Relaxed surfaces of Sc6Ni2Pd (P-3m1)

Miller indices refer to the conventional cell with roughly a = 8.6 Å, c = 21.2 Å. A slab's termination, or an adsorbate's site, needn't be the most stable one. Unless it was free, the lattice is the bulk crystal's, which may come from another functional.

A (01-11) slab (32 Ni, 16 Pd and 96 Sc atoms), relaxed in r2SCAN with the first 49 atoms held:
144
Lattice="8.5887 0 0 -4.2944 22.5697 0 0 0 28.6513" pbc="T T F"
Sc 0 4.015 11.844
Ni 0 12.557 11.83
Sc 2.691 0.121 12.565
Sc 5.898 0.121 12.565
Ni 4.294 17.911 12.587
Sc 0 15.148 12.856
Sc -2.427 19.621 13.133
Sc 2.427 19.621 13.133
Pd 1.5 6.105 13.165
Pd 7.089 6.105 13.165
Sc 4.294 10.666 13.167
Sc 2.701 13.445 13.172
Sc 5.888 13.445 13.172
Sc 0 8.461 13.26
Pd 0 18.06 13.327
Sc 2.693 3.226 13.44
Sc 5.896 3.226 13.44
Sc 4.294 6.11 13.4
Ni -1.449 10.602 13.399
Ni 1.449 10.602 13.399
Ni 4.294 21.414 13.353
Sc 0 1.415 13.758
Sc -2.697 16.508 14.054
Sc 2.697 16.508 14.054
Pd 0 20.875 14.179
Sc 0 12.51 14.473
Pd 0 4.146 14.766
Sc 2.697 8.513 14.891
Sc 5.892 8.513 14.891
Sc 4.294 1.036 15.187
Ni -1.449 14.419 15.546
Ni 1.449 14.419 15.546
Sc 4.294 18.911 15.545
Sc -2.693 21.795 15.505
Sc 2.693 21.795 15.505
Ni 4.294 3.607 15.592
Pd 0 6.961 15.618
Sc 0 16.56 15.685
Sc 2.427 5.4 15.812
Sc 6.162 5.4 15.812
Sc 2.701 11.576 15.773
Sc 5.888 11.576 15.773
Sc 4.294 14.355 15.778
Pd -1.5 18.916 15.78
Pd 1.5 18.916 15.78
Sc 0 9.873 16.089
Sc 1.603 2.331 16.38
Sc 6.985 2.331 16.38
Ni 4.294 7.11 16.358
Sc 4.294 10.407 7.449
Sc 1.721 6.064 7.956
Sc 6.867 6.064 7.956
Pd 4.294 1.813 8.185
Sc 4.294 21.279 8.25
Sc 4.294 13.989 8.346
Sc 0 16.151 8.484
Sc -1.625 18.973 8.49
Sc 1.625 18.973 8.49
Sc 0 12.16 8.566
Sc 1.738 2.896 8.729
Sc 6.85 2.896 8.729
Pd 4.294 4.641 8.691
Ni 2.94 11.923 8.827
Ni 5.649 11.923 8.827
Sc -1.627 9.296 8.852
Sc 1.627 9.296 8.852
Pd -2.843 16.42 8.92
Pd 2.843 16.42 8.92
Sc 4.294 7.52 9.133
Ni 0 4.725 9.212
Ni 0 1.086 9.253
Sc -1.629 22.509 9.387
Sc 1.629 22.509 9.387
Ni 4.294 9.982 10.034
Sc 4.294 18.582 10.136
Sc -1.629 14.186 10.252
Sc 1.629 14.186 10.252
Ni -2.459 20.298 10.344
Ni 2.459 20.298 10.344
Sc 0 7.012 10.465
Sc 4.294 2.335 10.801
Sc 2.688 5.202 10.796
Sc 5.901 5.202 10.796
Ni 4.294 12.869 10.851
Ni 0 9.665 10.953
Sc -2.087 11.274 11.034
Sc 2.087 11.274 11.034
Ni 1.447 1.943 11.138
Ni 7.142 1.943 11.138
Sc -1.579 17.307 11.139
Sc 1.579 17.307 11.139
Sc 0 20.175 11.121
Sc 4.294 22.045 11.073
Sc 4.294 15.532 11.366
Sc 2.706 8.303 11.684
Sc 5.882 8.303 11.684
Ni 0 12.258 17.033
Sc 0 21.013 17.187
Sc -2.699 16.706 17.281
Sc 2.699 16.706 17.281
Sc 4.294 9.46 17.568
Ni 2.847 0.528 17.804
Ni 5.742 0.528 17.804
Sc 0 4.851 17.824
Sc 1.579 7.709 17.806
Sc 7.01 7.709 17.806
Sc 4.294 3.001 17.874
Sc -1.941 13.749 17.895
Sc 1.941 13.749 17.895
Ni 4.294 12.182 18.049
Sc 0 0.122 18.145
Ni 0 15.472 18.137
Sc -2.688 19.831 18.139
Sc 2.688 19.831 18.139
Sc 0 17.985 18.546
Ni 2.457 4.738 18.61
Ni 6.132 4.738 18.61
Sc -1.642 10.826 18.683
Sc 1.642 10.826 18.683
Sc 4.294 6.447 18.82
Ni 4.294 15.033 18.856
Sc 1.625 2.53 19.558
Sc 6.963 2.53 19.558
Ni 4.294 1.383 19.681
Sc 4.294 17.55 19.748
Ni 0 20.316 19.781
Pd 2.848 8.628 20.024
Pd 5.741 8.628 20.024
Ni 2.981 13.138 19.972
Ni 5.608 13.138 19.972
Sc -1.723 15.647 20.159
Sc 1.723 15.647 20.159
Sc -1.744 22.15 20.21
Sc 1.744 22.15 20.21
Pd 4.294 20.371 20.266
Sc 0 12.839 20.37
Sc 1.623 6.066 20.461
Sc 6.966 6.066 20.461
Sc 0 8.874 20.464
Sc 4.294 11.048 20.567
Sc 4.294 3.755 20.698
Pd 0 0.656 20.765
Sc -1.747 19.044 20.998
Sc 1.747 19.044 20.998

A (01-11) slab (48 Ni, 24 Pd and 144 Sc atoms), relaxed in r2SCAN with the first 57 atoms held:
216
Lattice="8.5887 0 0 -4.2944 22.5697 0 0 0 35.6738" pbc="T T F"
Ni -1.449 14.419 15.546
Ni 1.449 14.419 15.546
Sc 4.294 18.911 15.545
Sc -2.693 21.795 15.505
Sc 2.693 21.795 15.505
Ni 4.294 3.607 15.592
Pd 0 6.961 15.618
Sc 0 16.56 15.685
Sc 2.427 5.4 15.812
Sc 6.162 5.4 15.812
Sc 2.701 11.576 15.773
Sc 5.888 11.576 15.773
Sc 4.294 14.355 15.778
Pd -1.5 18.916 15.78
Pd 1.5 18.916 15.78
Sc 0 9.873 16.089
Sc 1.603 2.331 16.38
Sc 6.985 2.331 16.38
Ni 4.294 7.11 16.358
Ni 0 12.464 17.115
Sc 0 21.006 17.101
Sc -2.716 16.698 17.298
Sc 2.716 16.698 17.298
Sc 4.294 9.425 17.503
Ni 2.669 0.367 17.717
Ni 5.92 0.367 17.717
Sc 0 4.763 17.844
Sc 1.591 7.653 17.821
Sc 6.998 7.653 17.821
Ni 0 15.246 17.916
Sc 4.294 2.451 17.984
Sc -2.147 13.736 17.984
Sc 2.147 13.736 17.984
Sc 0 0.139 18.123
Ni 4.294 12.226 18.052
Sc -2.703 19.819 18.146
Sc 2.703 19.819 18.146
Ni 2.669 4.535 18.251
Ni 5.92 4.535 18.251
Sc 0 18.047 18.464
Sc -1.578 10.774 18.67
Sc 1.578 10.774 18.67
Sc 4.294 6.466 18.867
Ni 4.294 15.008 18.853
Sc 1.603 2.572 19.587
Sc 6.985 2.572 19.587
Ni 0 20.363 19.61
Sc 4.294 17.599 19.879
Pd 2.795 8.556 20.188
Pd 5.794 8.556 20.188
Sc 0 13.118 20.19
Sc -1.594 15.896 20.194
Sc 1.594 15.896 20.194
Sc -1.868 22.073 20.155
Sc 1.868 22.073 20.155
Sc 4.294 10.913 20.282
Pd 4.294 20.512 20.35
Sc 4.294 10.447 7.529
Sc 1.763 5.988 7.902
Sc 6.825 5.988 7.902
Pd 4.294 1.777 8.175
Sc 4.294 21.252 8.298
Sc 4.294 13.891 8.428
Sc 0 16.105 8.476
Sc -1.62 18.902 8.462
Sc 1.62 18.902 8.462
Sc 0 12.106 8.629
Sc 1.721 2.847 8.707
Sc 6.867 2.847 8.707
Pd 4.294 4.592 8.659
Sc -1.693 9.263 8.849
Sc 1.693 9.263 8.849
Pd -2.846 16.371 8.923
Pd 2.846 16.371 8.923
Ni 2.927 11.859 8.987
Ni 5.662 11.859 8.987
Ni 0 4.688 9.093
Sc 4.294 7.469 9.116
Ni 0 1.031 9.316
Sc -1.636 22.49 9.4
Sc 1.636 22.49 9.4
Ni 4.294 9.966 10.122
Sc 4.294 18.532 10.125
Sc -1.655 14.152 10.284
Sc 1.655 14.152 10.284
Ni -2.473 20.269 10.278
Ni 2.473 20.269 10.278
Sc 0 6.922 10.423
Ni 0 9.438 10.678
Sc 4.294 2.327 10.786
Sc 2.699 5.165 10.775
Sc 5.89 5.165 10.775
Ni 4.294 12.746 10.951
Ni 1.466 1.884 11.149
Ni 7.122 1.884 11.149
Sc -1.575 17.278 11.132
Sc 1.575 17.278 11.132
Sc 0 20.155 11.069
Sc -1.837 11.195 11.196
Sc 1.837 11.195 11.196
Sc 4.294 21.949 11.185
Sc 4.294 15.522 11.386
Sc 0 3.951 11.692
Sc 2.717 8.245 11.668
Sc 5.871 8.245 11.668
Ni 0 12.892 11.833
Sc 2.72 0.138 12.561
Sc 5.869 0.138 12.561
Ni 4.294 17.881 12.604
Sc 0 15.154 12.887
Sc -2.421 19.638 13.027
Sc 2.421 19.638 13.027
Pd 1.472 6.053 13.124
Pd 7.116 6.053 13.124
Sc 0 8.521 13.139
Sc 4.294 10.668 13.121
Sc 2.707 13.454 13.199
Sc 5.881 13.454 13.199
Pd 0 18.078 13.32
Sc 2.68 3.227 13.445
Sc 5.909 3.227 13.445
Sc 4.294 6.06 13.406
Ni 4.294 21.326 13.617
Sc 0 1.4 13.675
Ni -1.602 10.524 13.677
Ni 1.602 10.524 13.677
Sc -2.699 16.521 14.058
Sc 2.699 16.521 14.058
Pd 0 20.866 14.148
Sc 0 12.487 14.418
Pd 0 4.112 14.728
Sc 2.686 8.487 14.885
Sc 5.903 8.487 14.885
Sc 4.294 1.039 15.194
Ni 4.294 1.291 20.419
Ni 2.866 13.061 20.404
Ni 5.722 13.061 20.404
Sc 1.653 5.682 20.453
Sc 6.935 5.682 20.453
Sc 0 8.532 20.473
Sc 4.294 3.856 20.778
Sc -1.623 19.007 21.103
Sc 1.623 19.007 21.103
Pd 0 0.788 21.24
Sc 4.294 15.007 21.551
Pd 4.294 6.607 21.816
Sc -1.593 10.941 21.905
Sc 1.593 10.941 21.905
Sc 0 3.52 22.288
Ni 0 6.156 22.325
Ni -2.653 16.961 22.27
Ni 2.653 16.961 22.27
Sc 2.681 1.684 22.517
Sc 5.908 1.684 22.517
Pd 4.294 9.396 22.646
Sc 0 21.432 22.566
Sc -1.592 14.016 22.743
Sc 1.592 14.016 22.743
Pd -2.832 21.392 22.849
Pd 2.832 21.392 22.849
Sc 0 16.836 22.873
Sc 4.294 18.874 22.944
Sc 1.887 7.833 22.951
Sc 6.702 7.833 22.951
Sc 4.294 12.321 23.063
Sc 2.72 4.77 23.412
Sc 5.869 4.77 23.412
Ni 0 9.576 23.366
Ni 4.294 14.573 24.145
Sc 0 0.93 24.254
Sc -1.581 19.261 24.333
Sc 1.581 19.261 24.333
Sc 0 11.928 24.559
Sc -2.524 16.329 24.735
Sc 2.524 16.329 24.735
Ni 1.441 3.031 24.807
Ni 7.148 3.031 24.807
Sc 0 5.577 24.768
Sc 2.721 10.207 24.831
Sc 5.868 10.207 24.831
Sc 4.294 7.333 24.905
Ni 0 14.716 24.937
Sc 4.294 2.601 25.186
Sc -1.615 22.362 25.17
Sc 1.615 22.362 25.17
Ni 4.294 17.979 25.585
Ni 1.823 7.238 25.7
Ni 6.766 7.238 25.7
Sc 2.606 13.341 25.657
Sc 5.983 13.341 25.657
Sc 4.294 20.497 25.669
Ni 0 17.549 25.802
Sc 0 8.97 25.868
Ni 0 3.921 26.631
Sc 2.659 5.023 26.564
Sc 5.929 5.023 26.564
Ni 0 0.256 26.849
Ni -1.296 15.614 26.802
Ni 1.296 15.614 26.802
Sc 0 20.176 26.77
Pd -1.444 11.158 27.038
Pd 1.444 11.158 27.038
Sc 1.726 2.11 27.244
Sc 6.863 2.11 27.244
Sc 4.294 15.419 27.205
Sc -2.334 18.071 27.213
Sc 2.334 18.071 27.213
Pd 4.294 0.36 27.305
Sc 2.675 8.616 27.513
Sc 5.914 8.616 27.513
Sc 4.294 11.406 27.474
Sc 0 13.598 27.574
Sc 0 6.253 27.669
Pd 4.294 3.184 27.803
Sc -2.511 21.605 28.065
Sc 2.511 21.605 28.065

A (0001) slab (16 Ni, 8 Pd and 48 Sc atoms), relaxed in r2SCAN with the first 41 atoms held:
72
Lattice="8.5887 0 0 -4.2944 7.438 0 0 0 34.7741" pbc="T T F"
Ni 0 1.877 12.829
Ni -2.669 6.499 12.829
Ni 2.669 6.499 12.829
Sc -1.601 4.034 13.178
Sc 1.601 4.034 13.178
Sc 0 6.808 13.178
Pd 4.294 2.479 13.609
Sc 1.868 1.078 14.448
Sc 6.721 1.078 14.448
Sc 4.294 5.281 14.448
Ni 0 0 15.883
Sc 0 3.122 15.914
Sc -1.591 5.877 15.914
Sc 1.591 5.877 15.914
Pd 4.294 0.748 15.986
Pd 2.795 3.345 15.986
Pd 5.794 3.345 15.986
Sc 1.597 0.922 17.692
Sc 6.991 0.922 17.692
Sc 4.294 5.593 17.692
Sc 4.294 2.479 18.18
Sc -1.578 4.048 18.581
Sc 1.578 4.048 18.581
Sc 0 6.781 18.581
Ni 2.846 1.643 20.156
Ni 5.743 1.643 20.156
Ni 4.294 4.152 20.156
Sc 0 1.84 20.293
Sc -2.701 6.518 20.293
Sc 2.701 6.518 20.293
Ni 0 4.959 20.689
Sc 4.294 0 21.604
Sc -2.147 3.719 21.604
Sc 2.147 3.719 21.604
Ni 4.294 2.479 22.518
Sc 1.594 0.92 22.915
Sc 6.995 0.92 22.915
Sc 4.294 5.598 22.915
Ni 0 3.286 23.052
Ni -1.449 5.795 23.052
Ni 1.449 5.795 23.052
Sc 0 2.148 7.559
Sc -2.434 6.364 7.559
Sc 2.434 6.364 7.559
Pd 0 4.959 8.39
Sc 4.294 0.576 8.799
Sc 2.646 3.431 8.799
Sc 5.943 3.431 8.799
Ni 1.73 0.999 8.993
Ni 6.858 0.999 8.993
Ni 4.294 5.44 8.993
Sc 0 3.101 10.539
Sc -1.609 5.888 10.539
Sc 1.609 5.888 10.539
Sc 0 0 10.77
Sc 2.67 1.542 11.383
Sc 5.918 1.542 11.383
Sc 4.294 4.354 11.383
Sc 4.294 0.668 24.649
Sc 2.726 3.385 24.649
Sc 5.863 3.385 24.649
Sc 0 4.959 24.893
Sc 0 1.866 25.563
Sc -2.679 6.505 25.563
Sc 2.679 6.505 25.563
Pd -1.519 4.082 26.945
Pd 1.519 4.082 26.945
Pd 0 6.712 26.945
Ni 0 0 27.289
Sc 2.599 1.501 27.3
Sc 5.989 1.501 27.3
Sc 4.294 4.437 27.3

A (11-23) slab (48 Ni, 24 Pd and 144 Sc atoms), relaxed in r2SCAN with the first 75 atoms held:
216
Lattice="14.8761 0 0 7.438 24.9006 0 0 0 25.9788" pbc="T T F"
Sc 20.157 23.451 11.125
Sc 14.876 6.896 11.152
Sc 17.033 15.241 11.179
Sc 0.922 2.153 11.436
Sc 3.391 10.299 11.365
Sc 5.884 18.71 11.403
Ni 1.643 4.907 11.643
Ni 2.479 7.678 11.625
Pd 4.959 15.959 11.613
Pd 4.093 13.149 11.667
Ni 6.499 21.224 11.678
Sc 6.518 4.949 11.837
Sc 5.598 8.018 11.83
Sc 6.516 11.07 11.809
Sc 8.999 13.163 11.782
Sc 8.068 16.328 11.836
Sc 8.992 19.42 11.832
Sc 11.472 21.536 11.838
Sc 4.048 2.904 11.912
Ni 10.724 8.135 11.901
Ni 7.438 24.679 11.867
Sc 10.56 24.706 11.883
Pd 15.624 24.768 11.921
Ni 12.999 16.627 12.017
Ni 13.937 20.685 12.571
Sc 15.533 9.483 12.716
Sc 16.437 12.588 12.734
Sc 8.516 22.485 12.723
Sc 13.031 1.326 12.803
Ni 9.081 4.185 12.838
Sc 13.956 4.377 12.785
Pd 11.531 12.479 12.775
Sc 13.798 14.274 12.777
Sc 17.983 17.88 12.775
Sc 18.91 20.971 12.772
Sc 12.397 9.825 12.923
Sc 3.719 5.785 12.989
Sc 11.157 5.785 12.989
Sc 14.876 18.235 12.989
Sc 9.917 1.744 13.056
Ni 13.233 7.385 13.141
Sc 8.358 7.193 13.194
Sc 9.283 10.243 13.176
Sc 10.842 15.499 13.206
Sc 11.769 18.59 13.204
Sc 15.954 22.196 13.201
Sc 13.315 23.883 13.245
Pd 18.221 23.992 13.204
Sc 6.781 2.087 13.263
Sc 6.36 13.985 13.256
Ni 15.815 15.786 13.408
Ni 16.753 19.844 13.962
Ni 11.59 3.435 14.078
Sc 1.84 3.552 14.149
Sc 15.796 6.62 14.141
Sc 3.391 8.666 14.067
Pd 14.129 11.703 14.058
Sc 4.316 11.765 14.096
Ni 7.438 11.791 14.112
Sc 18.28 14.934 14.141
Sc 5.884 17.051 14.147
Sc 6.808 20.143 14.143
Sc 0.922 0.5 14.17
Sc 20.753 23.307 14.197
Ni 5.795 6.663 14.336
Ni 8.377 15.246 14.301
Pd 10.783 23.322 14.312
Ni 4.959 3.891 14.354
Pd 9.917 20.512 14.366
Sc 6.516 9.417 14.543
Sc 4.048 1.27 14.613
Sc 8.992 17.76 14.576
Sc 7.438 4.674 14.827
Sc 12.719 21.23 14.8
Sc 9.595 13.019 14.854
Sc 5.536 0.744 7.508
Sc 7.469 9.143 7.573
Sc 8.397 4.612 7.701
Sc 10.78 12.451 7.716
Sc 13.225 20.918 7.719
Sc 14.578 6.965 8.039
Ni 7.556 2.13 8.245
Sc 10.298 2.214 8.211
Sc 12.987 10.24 8.244
Sc 13.786 13.404 8.158
Pd 11.694 15.324 8.198
Sc 16.58 15.41 8.179
Pd 12.513 18.131 8.232
Sc 15.338 18.573 8.238
Sc 16.135 21.723 8.237
Ni 13.902 23.34 8.234
Sc 11.463 5.188 8.269
Ni 9.941 9.944 8.333
Sc 18.734 23.84 8.331
Ni 9.084 7.151 8.378
Pd 0.789 2.078 8.677
Ni 20.922 23.213 8.817
Ni 3.465 10.311 8.887
Ni 5.989 18.74 8.959
Sc 3.703 7.784 9.099
Sc 5.074 12.186 9.051
Sc 9.07 14.966 9.119
Sc 6.149 16.259 9.099
Sc 10.467 19.918 9.145
Sc 15.794 24.776 9.116
Sc 5.628 3.553 9.194
Sc 2.523 4.111 9.196
Sc 8.154 11.721 9.199
Sc 11.457 23.213 9.153
Sc 6.576 6.648 9.269
Pd 18.821 14.695 9.286
Sc 7.423 20.934 9.366
Sc 13.294 1.192 9.541
Pd 3.463 1.327 9.459
Ni 16.524 6.425 9.542
Sc 11.495 7.935 9.473
Ni 5.937 9.588 9.5
Sc 16.824 12.442 9.5
Sc 19.236 20.852 9.518
Sc 14.264 4.271 9.616
Sc 15.878 9.381 9.56
Sc 18.327 17.776 9.555
Sc 8.419 24.287 9.573
Sc 13.901 16.181 9.738
Ni 8.258 17.943 9.759
Ni 14.952 13.96 10.259
Ni 9.471 22.007 10.306
Ni 4.217 5.63 10.42
Sc 8.453 8.836 10.432
Sc 10.87 10.88 10.443
Pd 6.759 13.913 10.367
Ni 15.954 17.516 10.424
Sc 5.821 0.658 10.531
Pd 10.729 0.694 10.516
Sc 8.323 2.775 10.535
Sc 9.325 5.783 10.494
Sc 11.741 13.964 10.455
Sc 10.902 17.124 10.472
Sc 13.318 19.297 10.506
Ni 13.431 9.152 10.62
Sc 14.183 22.404 10.558
Pd 17.31 22.738 10.564
Ni 12.411 5.852 10.659
Sc 11.47 3.48 10.935
Sc 13.967 11.663 10.904
Sc 16.411 20.017 10.927
Sc 10.837 8.105 15.041
Sc 13.345 16.454 15.052
Sc 15.787 24.788 15.076
Ni 8.816 2.373 15.337
Ni 9.869 5.792 15.287
Sc 13.983 8.808 15.432
Pd 12.441 13.733 15.414
Sc 15.57 14.064 15.422
Sc 11.441 0.679 15.544
Sc 13.805 2.756 15.519
Sc 12.991 5.796 15.495
Pd 11.579 10.883 15.462
Sc 16.494 10.898 15.453
Sc 16.442 17.174 15.473
Sc 18.874 19.354 15.524
Sc 18.002 22.496 15.511
Ni 3.185 5.943 15.578
Ni 13.806 18.953 15.56
Pd 8.093 22.578 15.631
Ni 5.399 14.456 15.67
Ni 14.804 22.496 15.723
Ni 6.629 18.49 16.212
Sc 15.864 20.279 16.247
Ni 1.637 1.946 16.251
Sc 6.451 2.174 16.43
Sc 10.705 3.67 16.368
Ni 5.813 5.204 16.432
Sc 8.037 7.304 16.384
Sc 9.011 10.389 16.438
Sc 6.451 12.186 16.404
Sc 11.427 18.695 16.428
Pd 3.977 10.242 16.515
Sc 10.519 15.617 16.457
Sc 12.955 24.018 16.481
Sc 7.449 15.54 16.606
Pd 10.94 21.728 16.698
Sc 3.814 3.816 16.827
Sc 15.696 4.795 16.789
Sc 4.892 7.483 16.794
Sc 16.652 7.955 16.787
Sc 18.291 13.249 16.827
Sc 19.284 16.546 16.834
Sc 14.2 0.003 16.866
Sc 13.953 11.695 16.859
Sc 8.709 20.197 16.875
Sc 20.698 21.608 16.869
Sc 9.866 24.202 16.855
Ni 8.905 17.721 17.026
Ni 3.985 1.251 17.086
Ni 8.827 13.26 17.16
Pd 6.643 9.503 17.308
Ni 12.176 1.805 17.611
Ni 12.972 4.371 17.564
Sc 9.341 1.349 17.749
Sc 10.854 6.353 17.715
Ni 14.738 9.442 17.729
Sc 11.014 12.634 17.653
Ni 15.849 13.115 17.746
Sc 13.618 14.746 17.741
Sc 14.423 17.888 17.742
Pd 17.25 18.34 17.75
Sc 11.993 9.356 17.761
Sc 13.191 21.052 17.801
Pd 18.068 21.165 17.786
Sc 15.972 23.068 17.821
Sc 7.74 4.6 17.945
Sc 18.939 24.001 18.239
Sc 13.908 7.01 18.252
Sc 16.529 15.541 18.26
Sc 16.787 10.795 18.465

A (01-13) slab (48 Ni, 24 Pd and 144 Sc atoms), relaxed in r2SCAN with the first 101 atoms held:
216
Lattice="8.5887 0 0 -4.2944 30.8543 0 0 0 30.7059" pbc="T T F"
Sc 4.294 25.732 11.714
Sc -2.716 28.511 12
Sc 2.716 28.511 12
Sc 2.427 3.743 12.098
Sc 6.162 3.743 12.098
Sc 0 8.225 12.114
Sc 0 19.339 12.155
Ni 4.294 1.972 12.391
Sc 0 30.243 12.425
Pd 0 5.335 12.459
Sc 2.691 9.921 12.587
Sc 5.898 9.921 12.587
Sc 4.294 12.754 12.783
Sc 0 14.735 12.919
Pd 0 2.441 12.982
Sc -2.701 23.256 12.975
Sc 2.701 23.256 12.975
Pd -1.5 17.197 13.143
Pd 1.5 17.197 13.143
Sc 2.693 6.757 13.221
Sc 5.896 6.757 13.221
Ni -1.626 12.735 13.249
Ni 1.626 12.735 13.249
Ni 0 27.499 13.212
Sc 4.294 17.309 13.35
Sc -2.697 20.127 13.583
Sc 2.697 20.127 13.583
Ni 0 24.658 13.765
Sc 4.294 30.488 13.888
Sc 0 10.759 13.96
Sc 0 21.883 14.031
Sc -2.147 26.186 13.96
Sc 2.147 26.186 13.96
Ni 4.294 27.714 14.154
Sc 2.697 1.39 14.336
Sc 5.892 1.39 14.336
Sc 4.294 4.208 14.569
Ni 1.626 8.782 14.671
Ni 6.963 8.782 14.671
Sc 2.693 14.76 14.698
Sc 5.896 14.76 14.698
Ni 4.294 24.872 14.708
Pd 1.5 4.32 14.776
Pd 7.089 4.32 14.776
Pd 0 19.076 14.937
Sc -1.594 29.115 14.944
Sc 1.594 29.115 14.944
Sc 0 6.782 15.001
Sc 4.294 8.763 15.136
Sc 2.691 11.596 15.332
Sc 5.898 11.596 15.332
Pd 0 16.182 15.46
Ni 4.294 19.545 15.528
Sc 4.294 22.129 15.494
Sc 0 2.178 15.765
Sc 0 13.292 15.806
Sc -2.427 17.775 15.821
Sc 2.427 17.775 15.821
Sc -1.578 23.86 15.919
Sc 1.578 23.86 15.919
Sc 0 26.639 16.205
Ni 4.294 16.078 16.441
Ni -2.846 26.687 16.441
Ni 2.846 26.687 16.441
Sc 2.703 6.201 16.472
Sc 5.885 6.201 16.472
Sc 4.294 28.875 16.528
Ni 1.449 0.209 16.616
Ni 7.14 0.209 16.616
Ni 0 10.818 16.616
Sc -1.591 20.695 16.584
Sc 1.591 20.695 16.584
Sc 4.294 0.257 16.851
Sc 2.716 3.036 17.137
Sc 5.873 3.036 17.137
Sc 1.868 9.122 17.235
Sc 6.721 9.122 17.235
Sc 4.294 13.604 17.25
Sc 4.294 24.718 17.292
Ni 0 7.351 17.528
Sc 0 4.768 17.562
Pd 4.294 10.714 17.596
Sc -1.603 15.3 17.724
Sc 1.603 15.3 17.724
Sc 0 18.133 17.92
Pd 4.294 7.82 18.119
Sc 4.294 20.114 18.055
Sc -1.594 28.635 18.112
Sc 1.594 28.635 18.112
Ni 0 2.024 18.349
Pd -2.795 22.577 18.28
Pd 2.795 22.577 18.28
Sc -1.601 12.137 18.358
Sc 1.601 12.137 18.358
Ni 2.669 18.115 18.386
Ni 5.92 18.115 18.386
Sc 0 22.688 18.487
Sc -1.597 25.507 18.72
Sc 1.597 25.507 18.72
Ni 4.294 30.037 18.902
Sc 4.294 5.013 19.025
Sc 1.643 4.746 7.557
Sc 6.945 4.746 7.557
Sc 0 7.482 7.747
Sc 4.294 9.315 7.723
Sc -1.723 17.946 7.985
Sc 1.723 17.946 7.985
Sc 0 11.602 8.1
Sc 1.656 1.224 8.191
Sc 6.933 1.224 8.191
Ni 2.897 7.177 8.316
Ni 5.692 7.177 8.316
Pd 2.722 11.727 8.294
Pd 5.867 11.727 8.294
Sc -1.764 14.469 8.461
Sc 1.764 14.469 8.461
Sc 0 24.752 8.484
Ni 4.294 21.783 8.656
Sc -1.824 20.933 8.836
Sc 1.824 20.933 8.836
Ni 4.294 19.199 8.864
Sc 4.294 16.5 9.053
Sc 4.294 4.977 9.211
Sc -2.638 26.938 9.189
Sc 2.638 26.938 9.189
Ni 0 19.188 9.405
Ni 2.423 3.2 9.454
Ni 6.166 3.2 9.454
Sc 4.294 29.686 9.523
Sc 1.651 9.37 9.606
Sc 6.938 9.37 9.606
Ni 0 22.505 9.601
Pd 4.294 13.723 9.735
Pd -1.545 29.774 9.697
Pd 1.545 29.774 9.697
Sc -2.685 23.736 9.806
Sc 2.685 23.736 9.806
Sc 4.294 1.417 9.902
Sc 0 3.348 10.014
Sc 1.594 6.216 10.234
Sc 6.994 6.216 10.234
Ni 0 14.136 10.213
Sc 0 16.671 10.308
Pd 4.294 10.731 10.37
Sc 4.294 7.849 10.6
Sc 0 27.512 10.622
Sc 1.794 12.372 10.721
Sc 6.795 12.372 10.721
Sc 2.701 18.521 10.817
Sc 5.887 18.521 10.817
Sc 4.294 21.272 11.032
Ni 0 10.617 11.304
Ni -1.796 25.834 11.298
Ni 1.796 25.834 11.298
Sc 1.606 0.824 11.352
Sc 6.983 0.824 11.352
Ni -1.39 21.474 11.41
Ni 1.39 21.474 11.41
Sc 2.688 15.303 11.458
Sc 5.901 15.303 11.458
Sc 0 23.988 11.483
Ni 4.294 5.474 11.71
Sc 2.111 0.725 19.039
Sc 6.478 0.725 19.039
Sc 4.294 16.203 18.996
Sc 4.294 27.308 19.205
Ni 4.294 2.324 19.319
Sc 1.6 6.759 19.452
Sc 6.989 6.759 19.452
Sc 0 9.635 19.716
Sc -1.677 20.142 19.758
Sc 1.677 20.142 19.758
Sc 4.294 12.071 19.896
Ni 0 30.219 19.9
Pd 2.747 9.702 20.029
Pd 5.842 9.702 20.029
Sc 1.638 3.609 20.087
Sc 6.951 3.609 20.087
Ni 2.757 14.171 20.095
Ni 5.832 14.171 20.095
Pd 4.294 24.666 20.182
Sc 0 14.258 20.33
Pd 4.294 21.378 20.413
Sc -1.676 16.976 20.465
Sc 1.676 16.976 20.465
Sc 0 27.641 20.576
Ni 0 24.796 20.728
Sc 4.294 7.599 20.883
Ni 0 21.672 20.976
Sc -2.148 23.061 20.997
Sc 2.148 23.061 20.997
Sc -2.679 29.421 21.009
Sc 2.679 29.421 21.009
Sc 4.294 18.63 21.166
Ni 2.952 1.26 21.268
Ni 5.637 1.26 21.268
Ni 4.294 15.812 21.408
Sc 0 1.403 21.546
Ni 2.685 5.696 21.467
Ni 5.904 5.696 21.467
Sc -1.645 11.857 21.566
Sc 1.645 11.857 21.566
Sc -2.517 26.172 21.629
Sc 2.517 26.172 21.629
Sc 4.294 3.397 21.865
Sc 0 5.537 21.987
Ni 4.294 13.173 22.02
Sc 1.609 8.386 22.164
Sc 6.98 8.386 22.164
Sc 0 19.197 22.183
Pd 0 16.29 22.441
Sc 0 30.435 22.465
Sc 4.294 10.654 22.662
Sc 2.464 14.811 22.711
Sc 6.124 14.811 22.711
Pd 0 13.514 22.936
